Relaxed structures from a DFT study of one NH3 molecule on free-standing graphene with a six-atom hole (one ring) whose 6 rim atoms are replaced by N

They can include metastable forms, forms that only their symmetry keeps from distorting, and reference structures, such as a clean host or a free molecule. Many lattices were held, and may come from another functional. Learned potentials proposed many of the starting structures, and made any amorphous part.

A sheet (60 C, 3 H and 7 N atoms), relaxed in r2SCAN+rVV10:
70
Lattice="14.7365 0 0 -7.3683 12.7622 0 0 0 14" pbc="T T F"
C 3.692 0.849 0.074
C 6.206 0.812 0.085
C 8.678 0.812 0.088
C 11.192 0.849 0.087
N 2.533 1.525 0.065
C 4.961 1.517 0.084
C 7.442 1.516 0.088
C 9.923 1.517 0.089
N 12.351 1.526 0.083
N 0.073 2.948 0.08
C 2.526 2.867 0.077
C 4.972 2.933 0.086
C 7.442 2.942 0.09
C 9.912 2.933 0.089
C 12.357 2.868 0.085
C -1.093 3.612 0.082
C 1.24 3.611 0.079
C 3.74 3.632 0.085
C 6.212 3.649 0.089
C 8.671 3.649 0.09
C 11.143 3.633 0.087
C -1.148 5.045 0.082
C 1.295 5.044 0.081
C 3.752 5.062 0.086
C 6.215 5.067 0.089
C 8.669 5.067 0.089
C 11.132 5.062 0.086
C -2.381 5.77 0.083
C 0.074 5.762 0.082
C 2.528 5.769 0.083
C 4.98 5.781 0.088
C 7.442 5.779 0.089
C 9.904 5.781 0.087
C -2.388 7.192 0.082
C 0.074 7.193 0.083
C 2.536 7.192 0.084
C 4.988 7.203 0.087
C 7.442 7.211 0.087
C 9.896 7.203 0.084
C -3.616 7.91 0.081
C -1.153 7.905 0.082
C 1.301 7.905 0.083
C 3.764 7.91 0.086
C 6.221 7.928 0.086
C 8.663 7.928 0.084
C -3.627 9.34 0.078
C -1.156 9.323 0.081
C 1.304 9.324 0.084
C 3.775 9.34 0.085
C 6.277 9.362 0.082
C 8.608 9.361 0.078
C -2.396 10.039 0.079
C 0.074 10.03 0.083
C 2.544 10.04 0.085
N 7.443 10.027 0.076
C -4.841 10.103 0.075
C 4.99 10.105 0.084
N -4.834 11.446 0.071
N 4.983 11.447 0.085
C -2.407 11.456 0.078
C 0.074 11.456 0.084
C 2.554 11.456 0.086
C -3.676 12.125 0.073
C 3.823 12.125 0.086
C -1.163 12.161 0.082
C 1.31 12.161 0.086
H 0.045 1 1.348
H -6.556 12.374 1.297
N 0.212 0.165 1.909
H 6.689 12.436 1.876

A sheet (60 C, 3 H and 7 N atoms), relaxed in r2SCAN+rVV10:
70
Lattice="14.7365 0 0 -7.3683 12.7622 0 0 0 14" pbc="T T F"
C 3.616 0.737 6.124
C 6.132 0.702 6.129
N 2.452 1.425 6.124
C 4.888 1.405 6.122
C 7.373 1.409 6.141
C 2.46 2.762 6.109
C 4.906 2.82 6.116
C 7.378 2.822 6.141
N 0.018 2.875 6.132
C 1.181 3.52 6.111
C 3.675 3.524 6.104
C 6.147 3.53 6.122
C 3.686 4.945 6.098
C 6.146 4.945 6.112
C -1.219 4.971 6.145
C 1.23 4.955 6.108
C 8.609 4.953 6.132
C 11.074 4.961 6.135
C -2.447 5.681 6.133
C 0.009 5.676 6.117
C 2.46 5.664 6.098
C 4.916 5.653 6.099
C 7.381 5.657 6.116
C 9.836 5.673 6.126
C -2.46 7.106 6.119
C 0.006 7.1 6.106
C 2.464 7.082 6.094
C 4.921 7.075 6.094
C 7.377 7.084 6.108
C 9.822 7.098 6.117
C -3.688 7.816 6.116
C -1.228 7.813 6.112
C 1.236 7.801 6.097
C 3.7 7.788 6.09
C 6.149 7.79 6.099
C 8.591 7.814 6.113
C -3.704 9.239 6.116
C -1.232 9.227 6.113
C 1.239 9.224 6.102
C 3.71 9.207 6.094
C 6.195 9.216 6.103
C 8.526 9.258 6.116
C -2.471 9.939 6.117
C 0.001 9.932 6.113
C 2.47 9.927 6.106
C 4.928 9.922 6.098
N 7.361 9.911 6.114
C -4.921 10.007 6.12
N -4.919 11.343 6.125
C -0.003 11.345 6.127
C 2.474 11.344 6.138
N 4.886 11.282 6.104
C -2.486 11.355 6.122
C -3.754 12.026 6.125
C -1.239 12.055 6.126
C 1.236 12.05 6.144
C 8.61 0.699 6.156
C 11.091 0.689 6.236
C 9.856 1.399 6.193
C 9.848 2.819 6.184
C 12.317 2.825 6.234
C -1.166 3.545 6.176
C 8.62 3.526 6.153
C 11.095 3.534 6.175
C 3.719 12.039 6.166
N 12.284 1.436 6.338
H 5.751 11.819 6.265
H -0.497 1.217 6.554
N 13.39 0.74 6.896
H 13.354 0.863 7.91

A sheet (60 C, 3 H and 7 N atoms), relaxed in r2SCAN+rVV10:
70
Lattice="14.7365 0 0 -7.3683 12.7622 0 0 0 14" pbc="T T F"
C 3.621 0.744 6.108
C 6.134 0.707 6.113
C 8.606 0.707 6.113
C 11.12 0.744 6.106
N 2.462 1.421 6.1
C 4.89 1.412 6.113
C 7.37 1.412 6.114
C 9.851 1.412 6.112
N 12.279 1.42 6.099
N 0.002 2.843 6.103
C 2.455 2.762 6.106
C 4.9 2.828 6.114
C 7.37 2.838 6.116
C 9.84 2.828 6.113
C 12.285 2.763 6.105
C -1.165 3.507 6.104
C 1.168 3.507 6.104
C 3.669 3.527 6.112
C 6.14 3.544 6.116
C 8.6 3.545 6.116
C 11.072 3.527 6.111
C -1.22 4.94 6.107
C 1.223 4.94 6.107
C 3.68 4.957 6.113
C 6.143 4.963 6.117
C 8.597 4.963 6.116
C 11.06 4.958 6.112
C -2.452 5.665 6.11
C 0.002 5.657 6.108
C 2.456 5.665 6.11
C 4.908 5.676 6.115
C 7.37 5.674 6.117
C 9.832 5.676 6.115
C -2.46 7.087 6.11
C 0.002 7.089 6.109
C 2.464 7.087 6.11
C 4.916 7.098 6.115
C 7.37 7.106 6.116
C 9.824 7.098 6.114
C -3.688 7.805 6.112
C -1.225 7.8 6.11
C 1.229 7.8 6.11
C 3.692 7.805 6.112
C 6.149 7.823 6.115
C 8.591 7.824 6.115
C -3.7 9.235 6.111
C -1.228 9.219 6.11
C 1.232 9.219 6.11
C 3.703 9.235 6.11
C 6.205 9.257 6.111
C 8.536 9.257 6.111
C -2.468 9.935 6.11
C 0.002 9.925 6.11
C 2.472 9.935 6.11
N 7.37 9.922 6.106
C -4.913 9.999 6.11
C 4.917 9.999 6.11
N -4.905 11.342 6.109
N 4.909 11.341 6.108
C -2.478 11.351 6.11
C 0.002 11.352 6.11
C 2.482 11.351 6.109
C -3.747 12.02 6.109
C 3.75 12.02 6.107
C -1.234 12.056 6.111
C 1.238 12.056 6.11
H -0.006 0.922 7.427
H -6.58 12.309 7.447
H 6.568 12.308 7.5
N 0.008 0.019 7.901

A sheet (60 C, 3 H and 7 N atoms), relaxed in r2SCAN+rVV10:
70
Lattice="14.7365 0 0 -7.3683 12.7622 0 0 0 14" pbc="T T F"
N 0.002 0.009 6.102
H -6.569 12.313 6.54
H 6.58 12.297 6.537
H -0.008 0.917 6.563
C 3.618 0.743 7.891
C 6.132 0.706 7.883
C 8.604 0.706 7.882
C 11.118 0.743 7.889
N 2.459 1.42 7.898
C 4.887 1.411 7.884
C 7.368 1.41 7.881
C 9.848 1.411 7.883
N 12.276 1.419 7.897
N -0.001 2.842 7.894
C 2.453 2.761 7.891
C 4.898 2.827 7.882
C 7.368 2.837 7.879
C 9.838 2.827 7.882
C 12.283 2.761 7.89
C -1.167 3.506 7.892
C 1.166 3.506 7.892
C 3.666 3.526 7.884
C 6.138 3.543 7.88
C 8.597 3.543 7.879
C 11.069 3.526 7.884
C -1.222 4.939 7.888
C 1.221 4.939 7.889
C 3.678 4.956 7.883
C 6.141 4.962 7.879
C 8.595 4.962 7.879
C 11.058 4.957 7.883
C -2.455 5.664 7.885
C -0.001 5.655 7.888
C 2.453 5.664 7.886
C 4.906 5.675 7.881
C 7.368 5.673 7.879
C 9.83 5.675 7.881
C -2.463 7.086 7.885
C -0.001 7.088 7.886
C 2.461 7.086 7.885
C 4.914 7.097 7.882
C 7.368 7.105 7.881
C 9.822 7.097 7.882
C -3.691 7.804 7.885
C -1.228 7.799 7.886
C 1.226 7.799 7.886
C 3.689 7.804 7.885
C 6.146 7.822 7.882
C 8.589 7.823 7.882
C -3.702 9.234 7.887
C -1.23 9.217 7.886
C 1.229 9.217 7.885
C 3.701 9.234 7.887
C 6.202 9.256 7.888
C 8.533 9.256 7.889
C -2.471 9.934 7.887
C -0.001 9.924 7.885
C 2.469 9.933 7.886
N 7.367 9.921 7.895
C -4.916 9.998 7.89
C 4.914 9.998 7.889
N -4.908 11.341 7.892
C -2.481 11.35 7.888
C 2.479 11.35 7.887
N 4.906 11.34 7.89
C -0.001 11.35 7.885
C -3.749 12.019 7.891
C 3.748 12.019 7.889
C -1.236 12.055 7.885
C 1.235 12.055 7.885
